Relaxed structures: Zr3La on amorphous Al2O3

The learned potential PET-MAD made the oxide and the electrode by melting and quenching. DFT then relaxed the atoms toward forces of 0.1 eV/Å.

A periodic stack of oxide and electrode (Al58La11O87Zr34), relaxed in r2SCAN:
190
Lattice="10.5 0 0 0 10.5 0 0 0 26.7127" pbc="T T T"
O 8.813 2.262 0.044
Al 1.4 2.869 0.304
O 0.679 6.576 0.29
O 6.256 6.572 0.338
O 4.295 10.133 0.306
O 8.659 8.217 0.381
O 8.926 5.663 0.494
Al 8.297 10.026 0.451
O 3.183 2.382 0.605
Al 4.584 1.23 0.801
O 1.689 9.448 0.936
O 0.047 3.82 1.065
Al 4.987 5.558 1.054
O 0.649 1.338 1.211
O 3.339 5.988 1.349
Al 7.236 7.675 1.29
O 6.814 9.327 1.511
Al 10.392 5.522 1.668
Al 9.222 2.211 1.811
O 8.543 0.511 1.95
O 5.744 1.346 2.134
O 7.854 3.291 2.342
O 5.734 4.806 2.416
Al 2.071 9.266 2.648
Al 6.866 0.004 2.824
O 7.239 6.87 2.842
Al 0.729 0.83 2.91
Al 7.641 5.032 2.892
O 1.085 6.115 2.894
Al 2.798 6.4 2.993
O 3.128 8.062 3.146
O 9.353 5.394 3.189
O 2.449 0.435 3.313
Al 6.448 2.579 3.275
O 0.38 9.586 3.291
O 10.276 2.205 3.403
O 3.378 5.062 3.976
O 7.244 1.221 4.184
Al 5.172 4.849 4.152
O 6.198 9.335 4.18
O 5.042 3.043 4.284
Al 0.051 5.954 4.359
Al 6.688 7.603 4.38
O 7.056 4.434 4.474
Al 0.147 2.79 5.04
O 5.403 6.475 4.96
Al 0.117 9.153 5
Al 2.613 0.483 5.108
O 0.794 4.503 5.181
O 0.338 7.413 5.299
O 1.423 1.707 5.548
O 7.973 7.603 5.502
O 4.314 0.775 5.593
Al 8.228 0.88 5.634
Al 2.554 4.908 5.572
O 1.802 9.494 5.724
O 9.611 10.361 5.68
O 9.031 2.533 5.834
Al 5.586 9.99 5.761
Al 4.787 2.507 5.963
Al 7.723 3.786 5.965
O 2.919 6.609 5.968
O 3.505 3.677 6.389
Al 4.681 6.912 6.647
O 6.982 0.127 6.686
O 6.362 2.941 6.673
O 8.584 5.055 6.729
Al 1.774 7.81 6.663
O 4.824 8.717 6.681
Al 7.952 6.698 6.956
O 6.274 6.471 7.538
La 0.676 0.709 7.873
O 9.054 7.136 8.265
Zr 3.023 3.718 8.51
Al 7.21 10.31 8.54
La 10.031 4.821 8.66
Zr 4.244 8.938 8.814
La 6.501 2.738 9.143
Zr 0.183 8.116 9.098
Zr 5.431 5.707 9.344
Zr 2.684 6.54 9.38
Zr 3.715 1.304 9.917
La 7.696 7.719 10.301
Zr 9.454 0.093 10.527
Zr 1.281 2.499 10.959
Zr 2.327 9.371 11.169
Zr 5.885 10.23 11.178
Zr 9.073 2.978 11.463
Zr 3.705 4.346 11.464
Zr 0.668 5.512 11.574
Zr 7.474 5.336 11.971
Zr 4.774 7.173 12.112
Zr 6.112 2.575 12.304
Zr 10.039 8.191 12.304
Zr 3.304 1.683 13.099
Zr 8.158 0.341 13.238
Zr 0.872 10.491 13.438
Zr 2.1 7.278 13.727
Zr 4.305 9.485 13.869
Zr 0.277 2.765 14.063
Zr 7.166 7.801 14.136
Zr 9.79 5.8 14.24
Zr 5.676 4.918 14.284
Zr 8.072 3.254 14.555
La 2.642 4.407 14.74
Zr 5.68 1.563 14.987
Zr 10.278 8.399 15.443
Zr 4.664 7 15.849
Zr 9.36 0.703 15.914
Zr 1.918 1.059 16.006
Zr 1.265 6.016 16.798
La 2.89 8.848 16.99
La 6.441 9.797 16.977
Zr 0.229 3.137 17.218
La 8.276 6.336 17.364
La 4.064 3.499 17.552
La 7.536 2.523 17.9
O 4.608 5.516 18.924
O 1.803 6.637 18.869
La 9.985 10.179 18.927
O 5.694 3.31 19.409
O 7.868 4.816 19.372
O 9.497 7.538 19.359
Al 6.169 5.186 19.75
Al 3.223 6.08 19.77
O 6.636 7.113 19.909
Al 0.437 6.762 19.999
Al 6.832 0.258 20.185
Al 9.288 3.927 20.151
Al 8.21 7.789 20.536
O 8.057 9.53 20.533
O 10.482 5.184 20.717
O 3.846 7.367 20.844
Al 5.435 8.079 20.873
O 5.284 9.855 20.982
Al 5.69 2.915 21.077
O 2.573 5.249 21.242
O 1.064 7.665 21.388
O 6.87 1.613 21.495
O 5.864 4.664 21.552
O 4.299 2.112 21.828
O 8.915 3.422 21.814
Al 4.366 0.284 22.138
Al 1.054 4.773 22.074
O 8.862 7.278 22.099
Al 2.635 6.891 22.222
O 6.231 7.537 22.37
O 2.63 0.546 22.667
Al 8.107 2.21 22.683
Al 2.8 2.334 22.824
Al 5.682 5.89 22.79
O 1.259 3.157 22.859
Al 10.461 7.441 22.938
O 3.008 8.42 23.232
O 1.174 6.122 23.253
O 4.071 6.146 23.415
O 0.203 9.247 23.393
Al 7.773 7.484 23.516
O 9.426 1.323 23.597
Al 1.89 9.719 23.577
O 5.199 0.286 23.733
O 7.824 9.289 23.885
O 6.95 2.389 24.063
O 6.871 5.959 24.124
Al 0.079 2.646 24.209
O 3.754 2.823 24.246
Al 9.37 10.122 24.223
Al 5.277 1.938 24.293
Al 4.069 7.595 24.408
O 9.367 7.219 24.522
Al 6.329 9.786 24.74
O 9.844 4.037 24.842
O 5.492 8.329 24.969
O 2.06 10.022 25.278
O 1.017 1.897 25.523
Al 6.47 5.402 25.71
O 7.171 0.319 25.931
Al 7.244 2.196 25.929
Al 3.749 3.437 25.947
O 3.068 7.478 25.866
O 9.765 10.185 25.958
O 5.358 2.144 26.088
O 7.32 3.995 26.111
O 4.814 4.828 26.138
O 2.206 4.345 26.153
Al 9.631 7.029 26.234
Al 9.101 4.028 26.393
Al 0.861 0.253 26.461
Al 3.005 9.164 26.517
Al 2.291 6.051 26.593

A periodic stack of oxide and electrode (Al58La11O87Zr34), relaxed in r2SCAN:
190
Lattice="10.5 0 0 0 10.5 0 0 0 27.0743" pbc="T T T"
O 2.483 1.693 0.195
O 7.161 2.507 0.155
O 2.25 9.775 0.295
O 6.895 7.527 0.373
Al 2.175 7.941 0.52
Al 8.319 1.224 0.591
O 4.096 7.896 0.729
Al 0.406 9.992 0.681
O 5.114 3.597 1.026
Al 6.932 4.179 0.997
O 0.277 3.182 1.051
Al 1.399 4.661 1.199
O 2.111 6.421 1.461
O 0.52 8.329 1.467
Al 2.655 0.617 1.64
O 10.391 5.354 2.018
O 0.94 0.517 2.105
O 6.447 5.603 2.098
O 8.7 0.888 2.203
Al 7.176 7.197 2.154
Al 9.694 3.744 2.307
O 7.954 3.817 2.409
Al 4.454 8.316 2.402
Al 4.081 3.398 2.466
O 2.593 4.32 2.575
Al 0.033 7.029 2.564
O 3.614 1.739 2.813
O 3.649 9.819 2.765
O 6.169 8.51 2.865
O 8.771 7.251 2.999
Al 2.609 6.013 3.087
Al 10.118 1.01 3.201
O 4.067 6.894 3.454
O 10.05 2.776 3.74
Al 6.754 4.548 3.697
O 4.974 3.981 3.907
Al 4.103 0.533 4.019
O 1.234 6.678 3.969
O 5.907 0.543 4.467
Al 6.382 9.316 4.484
O 10.2 10.395 4.457
O 6.77 6.203 4.567
Al 8.49 6.883 4.807
O 7.387 3.255 4.89
Al 5.102 6.729 4.929
Al 9.186 3.515 5.12
O 9.166 5.257 5.148
O 7.839 8.75 5.195
O 5.082 8.455 5.38
O 3.466 0.237 5.609
Al 6.45 1.922 5.591
Al 4.017 3.952 5.584
O 9.946 7.663 5.641
Al 9.489 9.387 5.571
Al 1.097 7.022 5.735
O 2.333 3.663 5.758
O 4.461 5.595 6.067
O 4.872 2.506 6.239
O 2.322 8.166 6.211
O 9.977 2.871 6.553
Al 3.765 9.169 6.553
O 7.417 1.519 6.994
Al 1.274 3.175 7.112
Al 3.631 1.217 7.171
O 9.542 10.068 7.152
O 1.056 6.198 7.331
O 1.874 1.53 7.532
Al 8.925 2.154 7.919
La 9.345 5.711 8.005
La 7.462 9.65 8.251
La 4.739 6.512 8.416
Zr 1.891 7.972 8.446
Zr 0.505 0.09 8.479
La 6.082 2.932 8.809
Zr 1.866 5.055 9.35
Zr 4.146 9.895 9.576
Zr 2.78 2.2 9.867
Zr 10.308 3.183 10.394
Zr 8.725 0.782 10.613
Zr 7.197 6.422 10.6
Zr 9.924 8.498 10.666
Zr 4.806 4.359 11.144
Zr 2.739 7.536 11.245
Zr 10.232 5.918 11.471
Zr 1.465 10.449 11.479
Zr 5.391 1.499 11.68
Zr 6.629 9.065 11.852
Zr 7.731 3.66 12.115
Zr 2.273 4.716 12.421
Zr 3.989 9.813 13.059
Zr 4.889 6.539 13.168
Zr 9.624 1.473 13.309
Zr 2.609 2.108 13.409
Zr 7.93 6.233 13.611
Zr 9.26 9.005 13.771
Zr 1.223 7.257 13.908
Zr 5.282 3.551 14.234
Zr 10.361 4.426 14.203
Zr 6.636 0.815 14.39
Zr 1.35 10.266 14.638
Zr 6.596 8.449 14.939
Zr 8.046 3.442 15.29
Zr 2.92 4.679 15.546
Zr 3.685 8.012 15.631
Zr 3.825 0.733 16.018
Zr 5.631 5.967 16.142
La 8.808 0.548 16.649
La 9.301 6.615 16.647
La 0.859 2.493 16.989
La 1.614 9.015 17.585
La 5.634 3.14 17.775
La 5.899 8.949 18.181
La 3.028 5.725 18.549
Al 3.104 0.968 19.001
O 2.129 10.1 19.732
O 7.505 0.809 19.834
O 7.845 8.412 19.773
O 4.632 1.723 19.884
O 2.226 2.28 20.11
O 4.729 4.36 20.148
O 9.959 0.728 20.196
Al 8.911 2.206 20.199
O 10.078 3.545 20.205
O 5.195 9.702 20.414
Al 8.647 9.904 20.42
Al 5.913 0.78 20.642
Al 3.744 2.997 20.776
Al 7.5 7.071 20.841
Al 0.789 10.239 20.807
O 5.637 7.055 20.91
Al 1.076 3.318 20.989
O 10.166 8.896 21.124
O 7.394 5.239 21.238
O 2.39 4.507 21.335
Al 5.61 5.324 21.282
Al 4.796 8.487 21.553
O 8.415 2.537 22.003
O 6.114 1.412 22.237
O 8.231 10.109 22.156
Al 8.319 4.263 22.437
O 1.228 0.039 22.54
O 8.087 7.457 22.459
O 3.311 8.586 22.523
O 3.976 2.871 22.575
O 0.845 2.788 22.727
Al 9.343 8.736 22.74
Al 3.309 4.487 22.844
Al 7.808 1.108 23.037
O 4.907 5.307 22.962
O 5.677 8.822 23.06
O 9.713 4.912 23.33
Al 1.823 9.056 23.321
Al 0.574 1.285 23.619
Al 5.164 1.943 23.677
O 0.35 8.145 23.653
Al 7.053 8.053 23.783
Al 0.625 4.087 23.903
O 7.407 4.374 24.022
O 9.422 0.864 24.098
O 2.193 4.936 24.123
Al 4.271 9.381 24.064
O 4.132 0.652 24.3
O 6.714 1.106 24.523
O 8.4 8.926 24.48
Al 5.768 5.034 24.592
O 2.634 9.38 24.844
O 6.647 6.749 24.941
O 1.503 1.474 25.08
O 5.16 3.325 25.069
Al 8.881 4.637 25.109
O 10.297 3.548 25.39
Al 0.188 7.646 25.359
O 5.343 8.981 25.526
Al 9.121 10.269 25.52
O 9.443 6.408 25.598
Al 2.704 5.566 25.745
O 4.453 5.989 25.733
Al 6.156 0.052 25.844
Al 2.903 0.529 25.835
O 1.745 7.068 26.031
O 10.318 9.13 26.213
Al 7.855 6.68 26.272
Al 5.245 7.48 26.491
Al 0.873 2.429 26.593
O 7.709 4.951 26.621
O 4.876 0.88 26.732
Al 5.403 2.543 26.692
O 2.061 4.302 26.707
O 7.704 10.38 26.66
O 9.984 0.974 26.858

A periodic stack of oxide and electrode (Al58La11O87Zr34), relaxed in r2SCAN:
190
Lattice="10.5 0 0 0 10.5 0 0 0 28.0246" pbc="T T T"
O 8.358 8.529 0.027
O 6.156 0.213 0.239
O 0.756 0.875 0.163
O 8.351 2.079 0.296
O 5.753 7.574 0.429
Al 6.576 6.048 0.662
Al 6.691 9.03 0.669
Al 9.514 7.372 0.769
Al 9.901 1.667 0.983
Al 2.226 1.549 1.222
Al 3.57 6.196 1.263
O 5.101 5.159 1.367
Al 2.082 8.911 1.38
Al 7.2 1.062 1.595
O 8.079 6.539 1.659
O 0.577 7.87 1.656
O 3.24 2.845 1.987
O 6.153 2.354 2.125
O 3.277 7.806 2.23
O 2.407 10.482 2.196
O 8.941 0.837 2.278
O 0.688 2.113 2.295
Al 4.915 3.519 2.267
O 2.31 5.368 2.284
O 6.956 9.707 2.301
Al 1.169 6.593 2.884
O 10.106 5.904 3.279
Al 8.362 6.218 3.343
Al 2.532 3.672 3.408
Al 10.095 1.237 3.489
Al 9.989 4.147 3.82
O 4.266 4.197 3.843
Al 2.271 0.353 3.946
Al 6.918 9.215 3.978
Al 3.543 8.026 4.085
O 8.189 4.638 4.169
O 1.748 7.42 4.338
O 7.798 7.564 4.313
O 0.519 0.009 4.359
O 2.683 1.98 4.449
O 5.322 8.562 4.407
O 1.206 4.305 4.495
O 9.8 2.521 4.595
O 3.125 9.658 4.875
O 7.504 10.436 5.07
Al 4.422 4.944 5.436
O 4.079 6.695 5.353
O 5.32 1.773 5.847
Al 7.547 4.35 5.834
O 9.831 8.119 5.914
Al 10.473 9.803 5.925
Al 3.671 2.146 5.97
Al 8.278 7.303 6.046
Al 1.024 7.422 5.97
Al 5.21 7.909 6.063
Al 6.858 1.117 6.229
O 5.938 4.869 6.243
Al 9.657 2.281 6.344
O 3.222 3.896 6.304
Al 1.492 4.375 6.278
O 7.919 2.676 6.4
O 8.389 5.679 6.662
O 1.409 9.022 6.682
Al 2.983 9.807 6.73
O 9.858 0.619 6.848
O 6.803 7.94 6.84
O 1.374 6.017 6.907
O 2.931 1.014 7.128
O 0.307 3.365 7.075
O 4.276 8.761 7.285
O 6.987 0.292 7.848
Al 6.845 9.029 8.396
La 6.572 5.725 8.659
La 9.34 0.076 9.198
Zr 3.097 1.127 9.356
La 1.954 6.407 9.396
La 10.398 3.59 9.61
Zr 4.179 8.806 9.616
Zr 6.108 0.94 9.888
Zr 1.455 9.713 10.887
Zr 4.252 3.198 11.057
Zr 7.293 3.94 11.134
Zr 9.34 6.322 11.115
Zr 6.84 8.449 11.1
Zr 8.441 0.902 11.903
Zr 4.795 5.713 12.046
Zr 1.162 1.876 12.123
Zr 4.161 0.04 12.263
La 2.226 7.628 12.479
Zr 1.776 4.614 12.625
Zr 9.447 8.712 12.85
Zr 9.332 3.786 13.053
Zr 6.403 2.35 13.473
Zr 7.437 6.351 13.464
Zr 3.588 2.509 14.055
Zr 1.304 10.37 14.068
Zr 6.703 9.812 14.187
Zr 4.674 7.526 14.562
Zr 10.136 6.077 14.741
Zr 9.04 1.277 14.911
Zr 0.955 2.893 15.397
Zr 5.586 4.748 15.352
Zr 3.992 10.278 15.578
Zr 2.513 5.16 15.806
Zr 9.234 9.073 15.822
Zr 1.585 7.957 15.862
Zr 8.284 3.986 16.346
Zr 7.216 6.901 16.386
Zr 6.403 1.87 16.598
Zr 1.091 0.178 16.915
La 3.421 2.376 17.629
La 6.41 9.599 17.873
Zr 9.14 1.109 18.053
La 3.648 7.157 18.169
La 0.181 4.375 18.428
La 9.734 7.757 18.539
La 6.034 4.925 18.973
O 9.591 1.024 20.536
Al 8.419 10.067 20.543
Al 8.184 2.321 20.628
O 10.295 9.14 20.703
O 9.554 6.41 20.826
O 3.131 6.973 20.924
O 6.814 6.206 20.998
O 6.903 3.602 21.066
O 2.488 10.144 21.061
Al 0.605 0.173 21.224
O 4.65 1.517 21.24
O 3.98 4.23 21.212
O 1.402 2 21.293
O 9.394 3.65 21.312
O 5.186 9.037 21.276
O 7.3 0.818 21.39
Al 8.288 5.202 21.405
Al 3.36 8.636 21.483
Al 2.957 1.262 21.679
Al 5.285 3.177 21.682
Al 6.5 7.786 21.664
Al 5.744 0.203 21.846
Al 9.657 7.905 21.758
O 8.034 8.678 21.818
Al 2.973 5.477 21.926
Al 0.456 3.281 22.114
O 1.201 4.951 22.393
O 0.666 10.332 23.02
O 8.583 5.718 23.164
O 0.189 7.611 23.199
O 3.043 8.344 23.207
O 2.943 1.43 23.434
O 5.338 2.984 23.426
Al 10.434 5.873 23.438
O 6.027 7.469 23.389
O 5.376 0.124 23.55
O 3.783 5.652 23.599
O 0.32 2.693 23.775
Al 4.306 7.318 24.002
Al 1.407 8.727 24.058
Al 1.337 1.049 24.171
Al 4.486 1.631 24.333
Al 7.247 6.392 24.27
Al 4.796 4.347 24.459
O 6.122 5.297 24.951
O 0.066 5.324 25.102
Al 5.561 9.728 25.116
O 1.889 10.055 25.166
O 3.804 3.149 25.323
Al 0.205 3.439 25.45
O 1.817 7.373 25.475
O 4.45 8.279 25.515
O 8.341 6.971 25.566
O 7.126 9.422 25.643
O 4.743 0.631 25.819
O 1.197 1.838 25.842
O 9.076 3.684 26.186
Al 8.546 8.71 26.243
O 10.084 9.476 26.209
Al 8.988 5.518 26.441
Al 2.603 2.779 26.522
O 1.545 4.183 26.647
Al 1.293 5.977 26.556
Al 3.034 8.038 26.599
Al 1.013 10.328 26.714
O 6.049 2.774 26.995
Al 7.647 3.293 27.251
Al 5.136 1.375 27.365
O 10.224 6.317 27.511
O 7.573 5.089 27.572
O 2.843 6.554 27.66
O 2.272 9.236 27.677
O 3.337 1.747 27.769

A periodic stack of oxide and electrode (Al58La11O87Zr34), relaxed in r2SCAN:
190
Lattice="10.5 0 0 0 10.5 0 0 0 27.425" pbc="T T T"
O 8.593 5.722 0.072
O 7.998 0.346 0.189
O 5.625 6.582 0.384
Al 7.383 6.972 0.356
O 5.094 3.105 0.454
Al 4.839 4.992 0.645
O 4.356 0.567 0.952
O 3.059 5.119 0.994
O 3.563 8.421 1.077
Al 2.712 10.061 1.239
Al 0.538 1.999 1.283
Al 6.663 3.086 1.28
Al 1.874 7.532 1.263
O 0.438 6.173 1.389
O 7.059 8.21 1.583
Al 5.23 7.963 1.738
Al 8.301 0.542 1.89
O 1.951 1.058 1.884
O 1.266 3.421 1.856
O 1.258 9.099 1.948
O 6.158 4.564 2.054
O 6.815 1.553 2.255
O 9.626 1.7 2.337
Al 1.866 5.021 2.431
Al 5.221 0.747 2.495
O 8.941 9.627 2.603
O 8.092 6.223 2.78
O 2.408 6.765 2.829
O 5.343 9.537 2.848
Al 9.865 6.112 2.908
Al 2.523 2.375 3.009
Al 8.14 8.097 3.1
O 5.152 6.841 3.202
O 3.023 4.028 3.416
Al 0.204 9.203 3.462
O 4.17 1.669 3.582
Al 6.512 5.551 3.561
O 9.858 7.675 3.677
O 0.482 5.103 3.786
Al 10.159 1.683 4.024
Al 3.576 7.061 4.095
O 1.364 2.003 4.323
Al 5.739 9.206 4.548
O 10.061 0.029 4.608
O 5.425 4.612 4.707
O 7.218 8.273 4.679
O 1.451 8.831 4.846
Al 3.768 4.38 4.923
O 4.159 8.518 5.005
O 6.025 0.399 5.053
O 8.969 2.441 5.126
O 7.472 5.634 5.233
O 2.866 5.86 5.283
Al 4.667 1.646 5.405
Al 1.119 5.298 5.416
Al 7.423 1.447 5.604
Al 2.872 9.428 5.788
O 3.211 0.626 5.95
O 3.547 3.017 6.001
Al 1.978 2.063 6.051
O 6.22 2.617 6.126
O 0.967 3.738 6.221
Al 6.362 4.596 6.311
Al 7.354 7.131 6.255
Al 9.83 0.05 6.368
O 0.316 6.418 6.449
Al 0.797 8.065 6.379
Al 9.981 2.863 6.597
O 0.465 1.357 6.829
O 8.253 0.617 6.891
O 10.035 9.015 7.068
O 2.304 8.541 7.175
O 9.241 3.321 8.051
La 9.7 5.592 8.566
La 7.142 2.147 8.774
La 4.005 3.847 8.859
Zr 6.389 6.427 9.011
La 8.763 9.089 9.178
La 2.969 7.828 9.262
La 0.313 2.209 9.87
Zr 3.484 0.795 10.531
Zr 1.861 5.063 10.84
Zr 5.882 9.535 11.023
Zr 7.644 4.242 11.271
Zr 8.549 0.994 11.47
Zr 4.878 5.585 11.643
Zr 0.283 7.256 11.803
Zr 5.71 2.018 11.877
Zr 7.55 7.214 11.866
Zr 1.08 10.284 11.88
Zr 3.304 8.329 12.237
Zr 2.456 2.864 12.614
Zr 10.302 4.164 12.767
Zr 8.957 9.249 13.597
Zr 3.601 0.613 13.8
Zr 8.07 2.37 14.034
Zr 2.549 5.749 13.97
Zr 5.072 3.803 14.142
Zr 5.229 7.354 14.127
Zr 6.285 10.265 14.14
Zr 7.701 5.36 14.312
Zr 0.512 1.148 14.486
Zr 1.421 8.772 14.54
Zr 10.191 6.624 14.982
Zr 2.847 3.142 15.748
Zr 10.489 3.786 15.801
Zr 8.511 0.467 16.112
Zr 7.332 7.993 16.174
Zr 5.666 1.853 16.383
Zr 5.319 5.452 16.524
La 4.138 9.251 16.685
Zr 7.752 3.521 16.929
Zr 10.206 8.754 17.161
La 2.082 6.303 17.487
Zr 9.252 5.917 17.702
La 1.207 1.138 17.975
La 7.952 10.324 19.166
La 6.505 6.531 19.502
O 8.999 6.064 19.9
Al 9.744 7.819 19.912
O 2.521 0.55 20.297
O 10.277 0.686 20.327
Al 1.078 10.075 20.786
O 7.732 1.739 20.858
O 8.249 8.426 20.855
O 0.737 8.303 20.961
Al 3.418 1.733 21.217
O 4.86 2.897 21.245
Al 9.414 1.811 21.308
Al 9.188 5.011 21.281
O 10.09 3.431 21.372
O 5.671 7.591 21.472
Al 6.602 2.848 21.58
O 7.421 4.421 21.583
O 0.569 5.771 21.612
O 2.49 3.187 21.709
Al 1.098 4.144 22.031
Al 1.699 7.154 22.029
O 3.089 5.803 22.146
Al 3.968 4.21 22.24
O 3.18 8.252 22.235
Al 7.085 8.417 22.175
Al 4.449 6.952 22.616
O 1.337 10.351 22.588
O 3.89 0.833 22.776
O 5.396 5.277 22.819
O 8.927 5.714 22.889
O 6.847 9.922 22.933
O 9.328 1.095 22.974
Al 2.987 9.804 22.982
Al 7.188 5.52 23.186
O 6.468 2.131 23.296
Al 7.635 0.795 23.53
O 7.141 7.328 23.6
O 0.811 4.434 23.747
Al 0.275 0.522 23.796
Al 10.369 5.985 23.812
O 0.985 7.374 23.806
Al 4.791 1.897 23.926
O 4.141 3.53 23.944
O 4.725 6.89 24.517
O 1.021 1.881 24.692
Al 4.961 5.023 24.732
O 2.961 9.225 24.662
O 6.832 4.963 24.968
Al 0.358 3.498 25.131
Al 6.215 7.719 25.067
Al 1.371 8.424 25.243
O 0.452 9.981 25.224
O 7.929 0.594 25.264
O 9.157 3.149 25.372
O 9.644 5.791 25.39
O 4.542 1.149 25.542
O 5.622 9.288 25.825
Al 4 9.938 25.874
Al 8.264 4.592 26.063
Al 1.319 0.941 26.192
O 4.141 4.787 26.27
O 7.584 8.011 26.292
Al 7.317 9.796 26.367
Al 8.647 1.768 26.508
O 0.944 4.51 26.516
O 1.188 7.467 26.779
O 2.523 2.425 26.861
O 2.51 10.29 26.872
Al 2.596 4.215 26.965
Al 10.463 6.038 27.001
O 10.414 1.517 27.145
Al 4.154 1.849 27.158
O 7.787 3.125 27.354

A periodic stack of oxide and electrode (Al58La11O87Zr34), relaxed in r2SCAN:
190
Lattice="10.5 0 0 0 10.5 0 0 0 26.3976" pbc="T T T"
O 7.619 8.689 0.116
Al 10.085 3.641 0.33
O 7.051 6.081 0.671
Al 0.282 6.754 0.751
O 2.015 6.813 0.909
O 9.222 2.181 1.027
O 1.386 3.523 1.047
O 4.486 1.739 1.194
Al 7.38 1.958 1.216
O 6.538 3.594 1.216
O 4.121 4.835 1.199
O 10.057 5.236 1.34
O 2.981 9.794 1.297
O 6.659 0.309 1.421
Al 10.014 0.662 1.584
Al 4.962 10.485 1.827
Al 4.941 3.359 1.931
O 0.22 8.175 1.872
Al 7.332 9.229 1.863
Al 2.972 5.884 2.046
O 1.021 1.268 2.208
Al 2.02 8.453 2.188
O 5.6 8.79 2.304
Al 7.115 6.181 2.456
O 8.914 10.092 2.632
O 7.97 7.721 2.669
Al 1.444 3.092 2.791
Al 2.537 0.56 2.898
O 7.584 2.073 3.009
O 3.252 7.423 2.958
Al 9.743 4.96 3.09
O 8.011 4.835 3.166
Al 9.562 8.187 3.242
O 2.226 4.929 3.324
O 4.268 0.209 3.431
O 5.672 6.263 3.449
O 2.74 2.216 3.622
O 5.418 3.597 3.604
O 1.689 9.64 3.585
Al 4.831 7.828 3.66
O 10.493 3.518 3.753
O 10.056 6.47 3.84
Al 7.224 3.492 4.086
Al 8.271 0.944 4.2
O 10.019 0.874 4.743
Al 5.107 4.969 4.781
O 9.989 8.622 4.915
Al 5.166 0.044 4.992
O 6.884 0.274 5.011
Al 2.55 5.493 5.039
Al 0.6 9.983 4.99
O 8.343 2.604 5.228
O 4.955 8.771 5.221
O 4.088 6.439 5.342
Al 3.07 2.458 5.359
Al 10.178 2.603 5.413
O 3.608 4.114 5.473
O 6.655 4.596 5.544
Al 10.23 6.922 5.55
O 1.407 2.549 5.948
O 4.201 1.215 5.968
O 1.314 6.284 5.954
O 1.494 9.918 6.434
O 8.905 6.622 6.616
Al 4.803 7.565 6.571
Al 7.494 5.488 6.916
O 6.314 6.877 7.163
La 7.383 2.266 7.428
Al 4.116 1.121 7.87
Zr 1.183 2.925 8.064
O 3.952 7.552 8.117
La 8.203 8.36 8.3
Zr 1.021 10.19 8.299
La 1.815 6.41 8.466
Zr 9.343 4.61 9.013
Zr 5.549 6.262 9.33
Zr 4.237 3.65 9.826
Zr 3.675 8.886 9.875
Zr 9.739 1.659 10.025
Zr 2.64 1.364 10.11
La 6.176 0.594 10.269
Zr 0.751 8.346 10.845
Zr 1.089 3.898 11.083
Zr 8.167 6.608 11.18
Zr 7.831 3.641 11.322
Zr 5.9 8.116 11.772
Zr 2.998 6.676 12.133
Zr 1.143 0.66 12.318
Zr 5.482 5.044 12.316
La 8.779 10.008 12.333
Zr 3.891 2.469 12.658
Zr 10.446 5.915 12.995
Zr 3.946 9.944 12.993
Zr 6.775 1.7 13.493
Zr 9.845 2.922 13.829
Zr 0.885 8.645 13.951
Zr 2.033 4.266 14.074
Zr 8.316 7.45 14.29
Zr 7.4 4.552 14.578
Zr 4.995 7.146 14.611
Zr 1.819 1.307 15.15
Zr 6.246 9.504 15.288
Zr 4.774 1.497 15.6
Zr 4.541 4.48 15.743
La 9.076 0.517 15.751
Zr 2.177 6.5 15.838
Zr 3.096 9.337 15.815
Zr 9.796 5.362 16.115
Zr 7.356 6.743 16.945
La 1.23 3.743 17.47
La 7.317 3.096 17.758
La 0.308 8.283 17.857
La 3.012 0.997 18.324
La 4.418 7.386 18.294
Al 4.22 4.218 18.555
Al 9.42 5.061 19.206
O 2.851 3.267 19.348
O 6.903 7.233 19.433
O 8.49 1.914 19.528
O 7.712 4.622 19.624
O 4.837 5.352 19.788
O 0.133 3.696 20.041
O 9.477 8.589 19.994
O 1.561 7.539 20.143
O 6.679 10.051 20.114
Al 7.723 8.604 20.171
Al 6.481 5.683 20.262
Al 4.853 10.07 20.419
O 4.392 8.355 20.514
Al 7.301 1.15 20.576
O 0.927 1.374 20.665
Al 9.757 2.042 20.8
Al 1.837 3.08 20.775
O 9.766 5.94 20.806
Al 0.004 7.515 20.947
O 5.984 2.151 21.059
Al 2.854 8.009 21.23
O 8.68 0.685 21.675
Al 10.451 4.67 21.839
O 1.75 4.526 21.918
Al 1.843 0.649 22.007
O 2.878 2.076 21.955
O 7.7 8.484 22.006
O 2.037 9.388 22.012
O 4.597 0.134 22.134
O 6.462 5.892 22.127
Al 4.65 2.099 22.201
O 9.898 3.046 22.295
O 4.518 4.024 22.623
O 3.236 6.912 22.56
Al 3.129 5.14 22.817
O 0.169 7.601 22.761
Al 6.598 7.479 22.924
Al 8.383 9.943 22.857
Al 6.13 4.446 23.198
O 7.458 3.343 23.398
O 0.876 0.397 23.5
O 9.784 5.195 23.476
Al 0.989 9.071 23.474
O 5.222 8.377 23.636
Al 5.251 10.234 23.721
O 7.02 10.464 23.811
O 5.312 1.775 23.867
Al 9.226 3.469 23.945
Al 9.49 6.836 23.986
O 9.506 9.258 24.053
Al 7.22 1.73 24.216
O 7.637 7.07 24.346
Al 3.699 7.426 24.309
O 9.01 1.655 24.419
O 3.102 5.634 24.563
O 2.359 8.723 24.743
Al 0.118 1.125 24.96
O 5.888 4.755 24.985
O 0.467 3.001 25.185
O 4.453 0.021 25.391
O 3.703 3.226 25.582
Al 4.891 1.828 25.677
O 8.733 4.159 25.663
O 4.829 7.01 25.745
O 10.024 7.347 25.668
O 1.876 1.024 25.782
Al 4.269 5.073 25.756
Al 9.198 8.988 25.764
O 6.69 1.973 25.883
Al 6.603 7.317 25.868
Al 2.826 10.057 25.893
Al 2.071 2.76 26
Al 7.13 4.487 26.23
O 10.087 10.384 26.36
